Relaxed structures from a DFT study of gaseous CHF2; name: difluoromethyl radical

They can include metastable forms and fragments. An ion may have rearranged or come apart. Learned potentials proposed many of the starting structures.

The neutral form of CHF2 (1 C, 2 F and 1 H atoms, doublet), relaxed in ωB97X-D3(BJ):
4
pbc="F F F"
C -0.101 -0.236 0.037
H -0.858 0.196 0.693
F -0.183 0.167 -1.226
F 1.141 -0.127 0.496

The cation of CHF2 (1 C, 2 F and 1 H atoms, charge +1, singlet), relaxed in ωB97X-D3(BJ):
4
pbc="F F F"
C -0.03 0.015 0.027
H -0.802 0.385 0.715
F -0.237 -0.046 -1.187
F 1.07 -0.353 0.445

The anion of CHF2 (1 C, 2 F and 1 H atoms, charge -1, singlet), relaxed in ωB97X-D3(BJ):
4
pbc="F F F"
C -0.178 -0.443 0.046
H -0.792 0.274 0.644
F -0.181 0.259 -1.239
F 1.152 -0.09 0.548
